Relaxed surfaces of Ba8Bi4O3 (I4/mmm)

Miller indices refer to the conventional cell with roughly a = 5.2 Å, c = 39.5 Å. A slab's termination, or an adsorbate's site, needn't be the most stable one. Unless it was free, the lattice is the bulk crystal's, which may come from another functional.

A (001) slab (Ba8Bi4O3), relaxed in RPBE with the first 10 atoms held:
15
Lattice="5.2825 0 0 0 5.2825 0 0 0 32.715" pbc="T T F"
Ba 0 0 6.681
Bi 2.641 2.641 6.839
O 0 0 9.099
Ba 2.641 0 9.991
Ba 0 2.641 9.991
O 2.641 2.641 10.873
Bi 0 0 13.183
Ba 2.641 2.641 13.333
Ba 0 0 16.783
Bi 2.641 2.641 17.507
Ba 2.641 0 20.306
Ba 0 2.641 20.306
O 0 0 20.804
Bi 2.641 2.641 22.946
Ba 0 0 23.386

A (001) slab with H added as an adsorbate (Ba8Bi4HO3), relaxed in RPBE with the first 10 atoms held:
16
Lattice="5.2825 0 0 0 5.2825 0 0 0 32.715" pbc="T T F"
Ba 0 0 6.893
Bi 2.641 2.641 7.306
O 0 0 10.041
Ba 2.641 0 10.041
Ba 0 2.641 10.041
Bi 2.641 2.641 12.708
Ba 0 0 13.433
Ba 2.641 2.641 16.882
Bi 0 0 17.032
O 2.641 2.641 19.342
Ba 2.641 0.001 20.112
Ba 5.281 2.641 20.112
O 0.001 5.282 21.046
Bi 2.641 2.642 23.116
Ba 5.282 0.001 23.417
H 2.65 2.632 24.952

A (001) slab with H added as an adsorbate (Ba8Bi4HO3), relaxed in RPBE with the first 10 atoms held:
16
Lattice="5.2825 0 0 0 5.2825 0 0 0 32.715" pbc="T T F"
Ba 0 0 6.893
Bi 2.641 2.641 7.306
O 0 0 10.041
Ba 2.641 0 10.041
Ba 0 2.641 10.041
Bi 2.641 2.641 12.708
Ba 0 0 13.433
Ba 2.641 2.641 16.882
Bi 0 0 17.032
O 2.641 2.641 19.342
Ba 2.639 0.001 20.143
Ba 5.28 2.642 20.143
O 5.281 0.008 21.133
H 2.626 2.655 21.931
Ba 5.274 0.012 23.535
Bi 2.634 2.652 23.784

A (001) slab with OH added as an adsorbate (Ba8Bi4HO4), relaxed in RPBE with the first 10 atoms held:
17
Lattice="5.2825 0 0 0 5.2825 0 0 0 32.715" pbc="T T F"
Ba 0 0 6.893
Bi 2.641 2.641 7.306
O 0 0 10.041
Ba 2.641 0 10.041
Ba 0 2.641 10.041
Bi 2.641 2.641 12.708
Ba 0 0 13.433
Ba 2.641 2.641 16.882
Bi 0 0 17.032
O 2.641 2.641 19.342
Ba 0.001 2.642 20.095
Ba 2.641 0.001 20.182
O 5.278 0 21.073
Ba 5.273 0.001 23.517
Bi 2.63 2.641 23.921
O 5.261 2.637 24.235
H 5.262 2.639 25.206

A (001) slab with OH added as an adsorbate (Ba8Bi4HO4), relaxed in RPBE with the first 10 atoms held:
17
Lattice="5.2825 0 0 0 5.2825 0 0 0 32.715" pbc="T T F"
Ba 0 0 6.893
Bi 2.641 2.641 7.306
O 0 0 10.041
Ba 2.641 0 10.041
Ba 0 2.641 10.041
Bi 2.641 2.641 12.708
Ba 0 0 13.433
Ba 2.641 2.641 16.882
Bi 0 0 17.032
O 2.641 2.641 19.342
Ba 5.28 2.55 20.137
Ba 2.635 5.253 20.079
O 0.027 4.965 21.089
Bi 2.65 2.395 23.027
Ba 0.01 5.184 23.514
O 2.704 0.903 24.796
H 2.706 1.457 25.593

A (001) slab (Ba8Bi4O3), relaxed in RPBE with the first 10 atoms held:
15
Lattice="5.2825 0 0 0 5.2825 0 0 0 32.715" pbc="T T F"
Ba 0 0 6.893
Bi 2.641 2.641 7.306
O 0 0 10.041
Ba 2.641 0 10.041
Ba 0 2.641 10.041
Bi 2.641 2.641 12.708
Ba 0 0 13.433
Ba 2.641 2.641 16.882
Bi 0 0 17.032
O 2.641 2.641 19.342
Ba 2.641 0.001 20.19
Ba 0.001 2.642 20.19
O 0.003 0 21.093
Bi 2.641 2.641 23.378
Ba 0 0.001 23.509
